Relaxed structures: Ba2ZrS2Te2

In Ba2ZrS2Te2, every Zr atom was replaced by Ti or Hf. Each began in the structure of Ba2ZrS2Te2, and the atoms and the lattice relaxed within its symmetry.

Ba2ZrS2Te2 (I4/mmm), relaxed in PBEsol (Quantum ESPRESSO):
{"group": "I4/mmm", "cell": {"a": 4.983, "c": 17.208}, "sites": [["Ba", "4e", 0, 0, 0.3703], ["S", "4c", 0, 0.5, 0], ["Te", "4e", 0, 0, 0.1692], ["Zr", "2a", 0, 0, 0]]}
